Relaxed structures: F-43m TmNiSb(110) on R-3m Sr2NI(10-14)

4 cells of TmNiSb(110) on 3 of Sr2NI(10-14), with [1-10] along [20-2-1]; the film is strained by +2.0% and −3.7% in the plane and +0.4% along its normal. The learned potential PET-MAD placed the film on the substrate, for up to three pairs of terminations. DFT then relaxed up to 6 Å on each side of the interface, with the rest of the substrate held and the rest of the film rigid, and the same atoms of each slab alone.

The interface (21 I, 21 N, 40 Ni, 40 Sb, 42 Sr and 40 Tm atoms), relaxed in r2SCAN+rVV10:
204
Lattice="0 8.9908 0 -12.0082 0 0 0 0 56" pbc="T T F"
I -8.008 2.681 7.239
I -4.006 2.681 7.239
I -0.003 2.681 7.239
Sr -10.005 5.628 7.412
Sr -6.002 5.628 7.412
Sr -2 5.628 7.412
N -8.008 7.154 7.877
N -4.005 7.154 7.877
N -0.003 7.154 7.877
Sr -10.01 8.935 7.94
Sr -6.007 8.935 7.94
Sr -2.004 8.935 7.94
Sr -8.009 7.328 10.344
Sr -4.007 7.328 10.344
Sr -0.004 7.328 10.344
I -10.007 4.502 10.531
I -6.004 4.502 10.531
I -2.002 4.502 10.531
N -10.009 0.099 10.577
N -6.007 0.099 10.577
N -2.004 0.099 10.577
Sr -12.007 1.787 10.828
Sr -8.004 1.787 10.828
Sr -4.001 1.787 10.828
Sr -10.007 0.141 13.213
Sr -6.004 0.141 13.213
Sr -2.001 0.141 13.213
N -8.005 1.863 13.528
N -4.003 1.863 13.528
N 0 1.863 13.528
I -8.005 6.358 13.528
I -4.003 6.358 13.528
I 0 6.358 13.528
Sr -10.007 3.584 13.843
Sr -6.004 3.584 13.843
Sr -2.001 3.584 13.843
Sr -8.005 1.923 16.186
Sr -4.003 1.923 16.186
Sr 0 1.923 16.186
N -10.007 3.645 16.501
N -6.004 3.645 16.501
N -2.001 3.645 16.501
I -10.007 8.14 16.501
I -6.004 8.14 16.501
I -2.001 8.14 16.501
Sr -8.005 5.366 16.817
Sr -4.003 5.366 16.817
Sr 0 5.366 16.817
Sr -10.007 3.705 19.159
Sr -6.004 3.705 19.159
Sr -2.001 3.705 19.159
I -8.005 0.931 19.475
I -4.003 0.931 19.475
I 0 0.931 19.475
N -8.005 5.427 19.475
N -4.003 5.427 19.475
N 0 5.427 19.475
Sr -10.007 7.148 19.79
Sr -6.004 7.148 19.79
Sr -2.001 7.148 19.79
Sr -0.008 5.506 22.056
Sr -8.001 5.5 22.17
Sr -4.016 5.5 22.179
I -9.959 2.712 22.401
N -9.946 7.227 22.401
N -2.081 7.217 22.416
N -6.017 7.263 22.415
I -2.074 2.705 22.463
Sr -0.036 8.969 22.563
I -6.021 2.655 22.762
Sr -7.99 8.856 22.793
Sr -4.043 8.859 22.85
N -0.016 0.183 24.933
I -0.003 4.63 25.093
Sr -1.838 7.348 25.144
Sr -10.21 7.367 25.117
I -8.181 4.652 25.524
Sr -10.27 1.78 25.617
I -3.89 4.6 25.565
Sr -1.735 1.737 25.814
Sr -6.003 7.291 25.883
N -8.357 0.038 25.994
N -3.766 8.919 25.97
Sr -6.183 1.764 26.185
Tm -8.947 8.831 28.132
Tm -3.287 8.777 28.125
Sb -0.126 8.789 28.423
Ni -10.671 2.03 28.645
Sb -0.167 4.235 28.591
Tm -9.155 4.319 28.582
Tm -3.167 4.301 28.634
Sb -6.141 4.252 28.706
Ni -10.708 6.565 28.652
Ni -4.681 2.058 28.818
Ni -4.755 6.496 28.795
Sb -6.084 8.779 28.867
Sb -9.134 1.99 30.734
Tm -0.137 6.527 30.741
Sb -9.146 6.591 30.726
Sb -3.097 1.983 30.771
Tm -0.131 2.006 30.771
Ni -7.724 4.28 30.838
Ni -1.677 4.268 30.832
Sb -3.117 6.574 30.755
Ni -1.672 8.766 30.786
Tm -6.162 2.059 30.894
Tm -6.17 6.495 30.878
Ni -7.692 8.781 30.866
Ni -10.665 2.03 33.006
Ni -4.638 2.031 33.037
Tm -9.193 4.283 32.986
Sb -6.169 4.282 33.049
Tm -3.17 4.281 32.985
Sb -0.164 4.28 33.001
Ni -10.669 6.533 32.996
Ni -4.642 6.53 33.03
Tm -9.188 8.778 33.005
Sb -6.168 8.773 33.039
Tm -3.164 8.773 32.987
Sb -0.165 8.767 32.988
Sb -9.161 2.031 35.21
Tm -6.166 2.032 35.212
Sb -3.157 2.031 35.21
Tm -0.162 2.032 35.212
Ni -7.658 4.28 35.212
Ni -1.654 4.28 35.212
Sb -9.161 6.527 35.21
Tm -6.166 6.528 35.212
Sb -3.157 6.527 35.21
Tm -0.162 6.528 35.212
Ni -7.658 8.776 35.212
Ni -1.654 8.776 35.212
Ni -10.66 2.033 37.424
Ni -4.656 2.033 37.424
Tm -9.168 4.28 37.424
Sb -6.159 4.279 37.423
Tm -3.164 4.28 37.424
Sb -0.155 4.279 37.423
Ni -10.66 6.528 37.424
Ni -4.656 6.528 37.424
Tm -9.168 8.775 37.424
Sb -6.159 8.774 37.423
Tm -3.164 8.775 37.424
Sb -0.155 8.774 37.423
Sb -9.161 2.031 39.635
Tm -6.166 2.032 39.636
Sb -3.157 2.031 39.635
Tm -0.162 2.032 39.636
Ni -7.658 4.28 39.636
Ni -1.654 4.28 39.636
Sb -9.161 6.527 39.635
Tm -6.166 6.528 39.636
Sb -3.157 6.527 39.635
Tm -0.162 6.528 39.636
Ni -7.658 8.776 39.636
Ni -1.654 8.776 39.636
Ni -10.66 2.033 41.848
Ni -4.656 2.033 41.848
Tm -9.168 4.28 41.849
Sb -6.159 4.279 41.847
Tm -3.164 4.28 41.849
Sb -0.155 4.279 41.847
Ni -10.66 6.528 41.848
Ni -4.656 6.528 41.848
Tm -9.168 8.775 41.849
Sb -6.159 8.774 41.847
Tm -3.164 8.775 41.849
Sb -0.155 8.774 41.847
Sb -9.161 2.031 44.059
Tm -6.166 2.032 44.061
Sb -3.157 2.031 44.059
Tm -0.162 2.032 44.061
Ni -7.658 4.28 44.061
Ni -1.654 4.28 44.061
Sb -9.161 6.527 44.059
Tm -6.166 6.528 44.061
Sb -3.157 6.527 44.059
Tm -0.162 6.528 44.061
Ni -7.658 8.776 44.061
Ni -1.654 8.776 44.061
Ni -10.688 2.031 46.31
Ni -4.684 2.031 46.31
Tm -9.167 4.278 46.306
Sb -6.156 4.279 46.328
Tm -3.163 4.278 46.306
Sb -0.152 4.279 46.328
Ni -10.688 6.526 46.31
Ni -4.684 6.526 46.31
Tm -9.167 8.774 46.306
Sb -6.156 8.774 46.328
Tm -3.163 8.774 46.306
Sb -0.152 8.774 46.328
Ni -7.759 4.277 48.417
Ni -1.755 4.277 48.417
Ni -7.759 8.772 48.417
Ni -1.755 8.772 48.417
Sb -9.125 2.027 48.638
Tm -6.125 2.033 48.581
Sb -3.121 2.027 48.638
Tm -0.121 2.033 48.581
Sb -9.125 6.523 48.638
Tm -6.125 6.528 48.581
Sb -3.121 6.523 48.638
Tm -0.121 6.528 48.581

The strained slab of F-43m TmNiSb(110) alone (40 Ni, 40 Sb and 40 Tm atoms), relaxed in r2SCAN+rVV10:
120
Lattice="0 8.9908 0 -12.0082 0 0 0 0 33.6" pbc="T T F"
Sb -6.214 4.302 6.748
Sb -0.21 4.302 6.748
Sb -6.214 8.797 6.748
Sb -0.21 8.797 6.748
Tm -9.218 4.302 6.927
Tm -3.214 4.302 6.927
Tm -9.218 8.797 6.927
Tm -3.214 8.797 6.927
Ni -10.751 2.054 7.042
Ni -4.747 2.054 7.042
Ni -10.751 6.549 7.042
Ni -4.747 6.549 7.042
Sb -9.174 2.054 9.075
Tm -6.187 2.054 9.061
Sb -3.17 2.054 9.075
Tm -0.183 2.054 9.062
Ni -7.739 4.302 9.096
Ni -1.735 4.302 9.096
Sb -9.174 6.55 9.075
Tm -6.187 6.55 9.062
Sb -3.17 6.55 9.075
Tm -0.183 6.55 9.061
Ni -7.739 8.797 9.096
Ni -1.735 8.797 9.096
Ni -10.685 2.054 11.294
Ni -4.681 2.054 11.294
Tm -9.205 4.302 11.291
Sb -6.194 4.302 11.288
Tm -3.201 4.302 11.291
Sb -0.19 4.302 11.288
Ni -10.685 6.55 11.294
Ni -4.681 6.55 11.294
Tm -9.205 8.797 11.291
Sb -6.194 8.798 11.288
Tm -3.201 8.797 11.291
Sb -0.19 8.798 11.288
Sb -9.189 2.054 13.497
Tm -6.194 2.055 13.498
Sb -3.185 2.054 13.497
Tm -0.19 2.055 13.498
Ni -7.686 4.303 13.498
Ni -1.682 4.303 13.498
Sb -9.189 6.549 13.497
Sb -3.185 6.549 13.497
Tm -6.194 6.55 13.498
Tm -0.19 6.55 13.498
Ni -7.686 8.799 13.498
Ni -1.682 8.799 13.498
Ni -10.688 2.055 15.71
Ni -4.684 2.055 15.71
Tm -9.197 4.303 15.711
Sb -6.187 4.302 15.709
Tm -3.192 4.303 15.711
Sb -0.183 4.302 15.709
Ni -10.688 6.551 15.71
Ni -4.684 6.551 15.71
Tm -9.197 8.798 15.711
Sb -6.187 8.797 15.709
Tm -3.192 8.798 15.711
Sb -0.183 8.797 15.709
Sb -9.189 2.054 17.922
Tm -6.194 2.055 17.923
Sb -3.185 2.054 17.922
Tm -0.19 2.055 17.923
Ni -7.686 4.303 17.923
Ni -1.682 4.303 17.923
Sb -9.189 6.549 17.922
Sb -3.185 6.549 17.922
Tm -6.194 6.55 17.923
Tm -0.19 6.55 17.923
Ni -7.686 8.799 17.923
Ni -1.682 8.799 17.923
Ni -10.688 2.055 20.135
Ni -4.684 2.055 20.135
Tm -9.197 4.303 20.135
Sb -6.187 4.302 20.134
Tm -3.192 4.303 20.135
Sb -0.183 4.302 20.134
Ni -10.688 6.551 20.135
Ni -4.684 6.551 20.135
Tm -9.197 8.798 20.135
Sb -6.187 8.797 20.134
Tm -3.192 8.798 20.135
Sb -0.183 8.797 20.134
Sb -9.189 2.054 22.346
Tm -6.194 2.055 22.348
Sb -3.185 2.054 22.346
Tm -0.19 2.055 22.348
Ni -7.686 4.303 22.347
Ni -1.682 4.303 22.347
Sb -9.189 6.549 22.346
Sb -3.185 6.549 22.346
Tm -6.194 6.55 22.348
Tm -0.19 6.55 22.348
Ni -7.686 8.799 22.347
Ni -1.682 8.799 22.347
Ni -10.716 2.053 24.596
Ni -4.712 2.053 24.596
Tm -9.195 4.301 24.593
Sb -6.185 4.302 24.615
Tm -3.191 4.301 24.593
Sb -0.18 4.302 24.615
Ni -10.716 6.549 24.596
Ni -4.712 6.549 24.596
Tm -9.195 8.796 24.593
Sb -6.185 8.797 24.615
Tm -3.191 8.796 24.593
Sb -0.18 8.797 24.615
Ni -7.787 4.3 26.703
Ni -1.783 4.3 26.703
Ni -7.787 8.795 26.703
Ni -1.783 8.795 26.703
Sb -9.153 2.05 26.925
Tm -6.153 2.055 26.867
Sb -3.149 2.05 26.925
Tm -0.149 2.055 26.867
Sb -9.153 6.546 26.925
Sb -3.149 6.546 26.925
Tm -6.153 6.551 26.867
Tm -0.149 6.551 26.867
